Relaxed structures: P63/mmc Ta2GaC(0001) on R-3c GaF3(01-12)

6 cells of Ta2GaC(0001) on 2 of GaF3(01-12), with [1-100] along [01-1-1]; the film is strained by +4.0% and −2.9% in the plane and −0.4% along its normal. The learned potential PET-MAD placed the film on the substrate, for up to three pairs of terminations. DFT then relaxed up to 6 Å on each side of the interface, with the rest of the substrate held and the rest of the film rigid, and the same atoms of each slab alone.

The interface (12 C, 72 F, 36 Ga and 24 Ta atoms), relaxed in r2SCAN+rVV10:
144
Lattice="0 5.2051 0 -9.6583 0 0 0 0 48" pbc="T T F"
F -7.863 4.509 7.213
F -3.034 4.509 7.213
F -6.17 2.786 8.43
F -1.341 2.786 8.43
F -5.623 0.238 8.489
F -0.794 0.238 8.489
Ga -7.199 4.38 8.822
Ga -2.37 4.38 8.822
Ga -4.832 1.753 9.16
Ga -0.003 1.753 9.16
F -8.097 0.807 9.426
F -3.268 0.807 9.426
F -8.685 3.287 9.437
F -3.856 3.287 9.437
F -6.631 4.224 10.686
F -1.802 4.224 10.686
F -5.55 1.61 10.845
F -0.721 1.61 10.845
F -8.768 5.069 12.046
F -3.938 5.069 12.046
F -8.141 2.462 12.051
F -3.312 2.462 12.051
Ga -7.233 4.059 12.491
Ga -2.404 4.059 12.491
Ga -9.652 1.45 12.568
Ga -4.822 1.45 12.568
F -6.365 0.453 13.009
F -1.536 0.453 13.009
F -5.708 3.056 13.009
F -0.879 3.056 13.009
F -9.001 1.268 14.294
F -4.172 1.268 14.294
F -7.901 3.871 14.294
F -3.072 3.871 14.294
F -6.365 2.083 15.579
F -1.536 2.083 15.579
F -5.708 4.686 15.579
F -0.879 4.686 15.579
Ga -4.829 1.087 16.059
Ga 0 1.087 16.059
Ga -7.244 3.69 16.059
Ga -2.415 3.69 16.059
F -8.122 0.091 16.54
F -3.293 0.091 16.54
F -8.78 2.693 16.54
F -3.95 2.693 16.54
F -5.487 0.906 17.825
F -0.657 0.906 17.825
F -6.586 3.508 17.825
F -1.757 3.508 17.825
F -8.122 1.721 19.11
F -3.293 1.721 19.11
F -8.78 4.324 19.11
F -3.95 4.324 19.11
Ga -4.829 0.725 19.591
Ga 0 0.725 19.591
Ga -7.244 3.327 19.591
Ga -2.415 3.327 19.591
F -5.708 2.331 20.072
F -0.879 2.331 20.072
F -6.365 4.934 20.072
F -1.536 4.934 20.072
F -9.001 0.543 21.357
F -4.172 0.543 21.357
F -7.901 3.146 21.357
F -3.072 3.146 21.357
F -6.365 1.359 22.642
F -1.536 1.359 22.642
F -5.708 3.961 22.642
F -0.879 3.961 22.642
Ga -4.832 0.363 23.063
Ga -0.003 0.367 23.073
Ga -7.229 2.958 23.171
Ga -2.393 2.954 23.177
F -8.794 1.976 23.524
F -3.941 1.945 23.581
F -8.144 4.562 23.562
F -3.305 4.566 23.562
F -5.54 0.23 24.828
F -0.722 0.209 24.833
F -1.766 2.774 24.995
F -6.619 2.864 24.979
F -7.977 0.825 25.679
F -8.943 3.297 25.85
F -3.941 3.443 25.848
F -3.063 0.755 25.876
Ga -9.392 5.023 26.324
Ga -4.588 5.084 26.332
Ga -7.472 2.349 26.785
Ga -2.587 2.427 26.816
F -5.245 1.279 27.372
F -0.18 1.376 27.399
F -1.155 4.286 27.359
F -5.555 4.044 27.54
F -8.05 4.66 27.625
F -3.326 5.04 28.273
Ta -6.455 1.649 29.462
Ta -3.185 1.719 29.522
Ta -4.954 4.213 29.548
Ta -1.507 4.218 29.484
Ta -0.038 1.646 29.557
Ta -8.069 4.253 29.616
C -3.215 3.459 30.648
C -8.059 0.81 30.702
C -4.814 0.799 30.651
C -1.622 0.788 30.675
C -6.499 3.366 30.743
C -9.64 3.372 30.778
Ta -4.834 2.539 31.919
Ta -1.636 2.551 31.942
Ta -3.221 5.148 31.903
Ta -6.422 5.175 31.936
Ta -0.028 5.156 31.949
Ta -8.05 2.528 31.976
Ga -6.445 1.726 34.093
Ga -3.225 1.726 34.093
Ga -0.006 1.726 34.093
Ga -8.055 4.329 34.093
Ga -4.835 4.329 34.093
Ga -1.616 4.329 34.093
Ta -8.055 2.526 36.229
Ta -4.835 2.526 36.229
Ta -1.616 2.526 36.229
Ta -6.445 5.128 36.229
Ta -3.226 5.128 36.229
Ta -0.006 5.128 36.229
C -8.051 0.775 37.475
C -4.832 0.775 37.475
C -1.613 0.775 37.475
C -6.442 3.378 37.475
C -3.222 3.378 37.475
C -0.003 3.378 37.475
Ta -6.442 1.625 38.707
Ta -3.223 1.625 38.707
Ta -0.003 1.625 38.707
Ta -8.052 4.228 38.707
Ta -4.832 4.228 38.707
Ta -1.613 4.228 38.707
Ga -8.052 2.484 40.828
Ga -4.832 2.484 40.828
Ga -1.613 2.484 40.828
Ga -6.442 5.086 40.828
Ga -3.223 5.086 40.828
Ga -0.003 5.086 40.828

The strained slab of P63/mmc Ta2GaC(0001) alone (12 C, 12 Ga and 24 Ta atoms), relaxed in r2SCAN+rVV10:
48
Lattice="0 5.2051 0 -9.6583 0 0 0 0 25.6" pbc="T T F"
Ta -9.622 1.611 7.173
Ta -6.402 1.611 7.173
Ta -3.183 1.611 7.173
Ta -8.012 4.214 7.173
Ta -4.793 4.214 7.173
Ta -1.573 4.214 7.173
C -8.012 0.78 8.342
C -4.793 0.78 8.342
C -1.573 0.78 8.342
C -9.622 3.382 8.342
C -6.402 3.382 8.342
C -3.183 3.382 8.342
Ta -8.012 2.548 9.584
Ta -4.792 2.548 9.584
Ta -1.573 2.548 9.584
Ta -9.621 5.15 9.584
Ta -6.402 5.15 9.584
Ta -3.183 5.15 9.584
Ga -9.622 1.719 11.739
Ga -6.402 1.719 11.739
Ga -3.183 1.719 11.739
Ga -8.012 4.322 11.739
Ga -4.793 4.322 11.739
Ga -1.573 4.322 11.739
Ta -8.012 2.519 13.876
Ta -4.793 2.519 13.876
Ta -1.573 2.519 13.876
Ta -9.622 5.121 13.876
Ta -6.402 5.121 13.876
Ta -3.183 5.121 13.876
C -8.009 0.768 15.122
C -4.789 0.768 15.122
C -1.57 0.768 15.122
C -9.618 3.37 15.122
C -6.399 3.37 15.122
C -3.18 3.37 15.122
Ta -9.619 1.618 16.354
Ta -6.399 1.618 16.354
Ta -3.18 1.618 16.354
Ta -8.009 4.221 16.354
Ta -4.79 4.221 16.354
Ta -1.57 4.221 16.354
Ga -8.009 2.477 18.475
Ga -4.79 2.477 18.475
Ga -1.571 2.477 18.475
Ga -9.619 5.079 18.475
Ga -6.4 5.079 18.475
Ga -3.18 5.079 18.475

The interface (12 C, 72 F, 36 Ga and 24 Ta atoms), relaxed in r2SCAN+rVV10:
144
Lattice="0 5.2051 0 -9.6583 0 0 0 0 48" pbc="T T F"
F -7.863 4.509 6.941
F -3.034 4.509 6.941
F -5.623 0.238 8.217
F -0.794 0.238 8.217
F -6.17 2.786 8.159
F -1.341 2.786 8.159
Ga -7.199 4.38 8.55
Ga -2.37 4.38 8.55
Ga -4.832 1.753 8.888
Ga -0.003 1.753 8.888
F -8.097 0.807 9.154
F -3.268 0.807 9.154
F -8.685 3.287 9.165
F -3.856 3.287 9.165
F -6.631 4.224 10.414
F -1.802 4.224 10.414
F -5.55 1.61 10.573
F -0.721 1.61 10.573
F -8.141 2.462 11.779
F -3.312 2.462 11.779
F -8.768 5.069 11.774
F -3.938 5.069 11.774
Ga -7.233 4.059 12.22
Ga -2.404 4.059 12.22
Ga -9.652 1.45 12.296
Ga -4.822 1.45 12.296
F -6.365 0.453 12.737
F -1.536 0.453 12.737
F -5.708 3.056 12.737
F -0.879 3.056 12.737
F -9.001 1.268 14.022
F -4.172 1.268 14.022
F -7.901 3.871 14.022
F -3.072 3.871 14.022
F -6.365 2.083 15.307
F -1.536 2.083 15.307
F -5.708 4.686 15.307
F -0.879 4.686 15.307
Ga -4.829 1.087 15.788
Ga 0 1.087 15.788
Ga -7.244 3.69 15.788
Ga -2.415 3.69 15.788
F -8.122 0.091 16.268
F -3.293 0.091 16.268
F -8.78 2.693 16.268
F -3.95 2.693 16.268
F -5.487 0.906 17.554
F -0.657 0.906 17.554
F -6.586 3.508 17.554
F -1.757 3.508 17.554
F -8.122 1.721 18.839
F -3.293 1.721 18.839
F -8.78 4.324 18.839
F -3.95 4.324 18.839
Ga -4.829 0.725 19.319
Ga 0 0.725 19.319
Ga -7.244 3.327 19.319
Ga -2.415 3.327 19.319
F -5.708 2.331 19.8
F -0.879 2.331 19.8
F -6.365 4.934 19.8
F -1.536 4.934 19.8
F -9.001 0.543 21.085
F -4.172 0.543 21.085
F -7.901 3.146 21.085
F -3.072 3.146 21.085
F -6.365 1.359 22.37
F -1.536 1.359 22.37
F -5.708 3.961 22.37
F -0.879 3.961 22.37
Ga -9.656 0.364 22.812
Ga -4.823 0.364 22.795
Ga -7.236 2.962 22.884
Ga -2.399 2.96 22.91
F -8.784 1.959 23.309
F -3.942 1.953 23.324
F -8.144 4.565 23.329
F -3.308 4.563 23.329
F -5.553 0.179 24.504
F -0.718 0.182 24.556
F -6.64 2.817 24.673
F -1.819 2.818 24.734
F -3.184 0.923 25.817
F -8.096 1.021 25.815
F -3.935 3.58 25.825
F -8.778 3.552 25.888
Ga -4.777 5.201 26.146
Ga -9.616 5.195 26.209
Ga -7.216 2.585 26.549
Ga -2.503 2.553 26.608
F -5.526 1.623 26.693
F -6.312 4.318 26.814
F -0.786 1.561 26.918
F -1.433 4.252 27.003
F -8.723 4.99 27.877
F -4.178 5.061 27.955
Ga -6.92 2.345 29.201
Ga -3.136 2.304 29.158
Ga -5.215 4.775 29.481
Ga -1.79 5.019 29.525
Ga -0.218 2.392 29.565
Ga -8.229 4.94 29.62
Ta -6.645 0.624 31.531
Ta -3.411 0.611 31.53
Ta -5.038 3.147 31.493
Ta -0.202 0.61 31.635
Ta -8.264 3.191 31.622
Ta -1.813 3.216 31.594
C -8.245 1.436 32.829
C -5.029 1.434 32.777
C -1.825 1.448 32.818
C -6.62 4.047 32.764
C -3.45 4.045 32.755
C -0.21 4.048 32.838
Ta -6.63 2.292 34.024
Ta -3.438 2.297 34.014
Ta -8.237 4.888 34.041
Ta -5.032 4.883 33.987
Ta -1.841 4.889 34.035
Ta -0.209 2.294 34.058
Ga -6.645 0.505 36.169
Ga -3.426 0.505 36.169
Ga -0.206 0.505 36.169
Ga -8.255 3.107 36.169
Ga -5.036 3.107 36.169
Ga -1.816 3.107 36.169
Ta -6.644 2.308 38.289
Ta -3.425 2.308 38.289
Ta -0.206 2.308 38.289
Ta -8.254 4.911 38.289
Ta -5.035 4.911 38.289
Ta -1.815 4.911 38.289
C -8.251 1.456 39.519
C -5.032 1.456 39.519
C -1.812 1.456 39.519
C -6.642 4.059 39.519
C -3.422 4.059 39.519
C -0.203 4.059 39.519
Ta -6.642 0.588 40.784
Ta -3.423 0.588 40.784
Ta -0.203 0.588 40.784
Ta -8.252 3.191 40.784
Ta -5.032 3.191 40.784
Ta -1.813 3.191 40.784

The strained slab of P63/mmc Ta2GaC(0001) alone (12 C, 12 Ga and 24 Ta atoms), relaxed in r2SCAN+rVV10:
48
Lattice="0 5.2051 0 -9.6583 0 0 0 0 25.6" pbc="T T F"
Ga -9.559 2.311 7.063
Ga -6.333 2.308 7.061
Ga -3.113 2.308 7.061
Ga -8.4 4.904 7.062
Ga -5.181 4.904 7.061
Ga -1.955 4.909 7.062
Ta -6.579 0.608 9.277
Ta -3.36 0.608 9.277
Ta -0.14 0.608 9.278
Ta -8.148 3.21 9.279
Ta -4.929 3.211 9.279
Ta -1.71 3.211 9.279
C -8.18 1.438 10.497
C -4.96 1.438 10.497
C -1.741 1.438 10.497
C -6.548 4.041 10.497
C -3.329 4.041 10.497
C -0.109 4.041 10.497
Ta -6.561 2.275 11.729
Ta -3.342 2.275 11.729
Ta -0.122 2.275 11.729
Ta -8.167 4.878 11.729
Ta -4.948 4.878 11.729
Ta -1.728 4.878 11.729
Ga -6.56 0.494 13.866
Ga -3.34 0.494 13.866
Ga -0.121 0.494 13.866
Ga -8.169 3.096 13.866
Ga -4.95 3.096 13.866
Ga -1.731 3.096 13.866
Ta -6.559 2.297 15.987
Ta -3.34 2.297 15.987
Ta -0.12 2.297 15.987
Ta -8.169 4.899 15.987
Ta -4.949 4.899 15.987
Ta -1.73 4.899 15.987
C -8.166 1.445 17.216
C -4.947 1.445 17.216
C -1.727 1.445 17.216
C -6.556 4.048 17.216
C -3.337 4.048 17.216
C -0.117 4.048 17.216
Ta -6.557 0.577 18.482
Ta -3.337 0.577 18.482
Ta -0.118 0.577 18.482
Ta -8.166 3.18 18.482
Ta -4.947 3.18 18.482
Ta -1.727 3.18 18.482
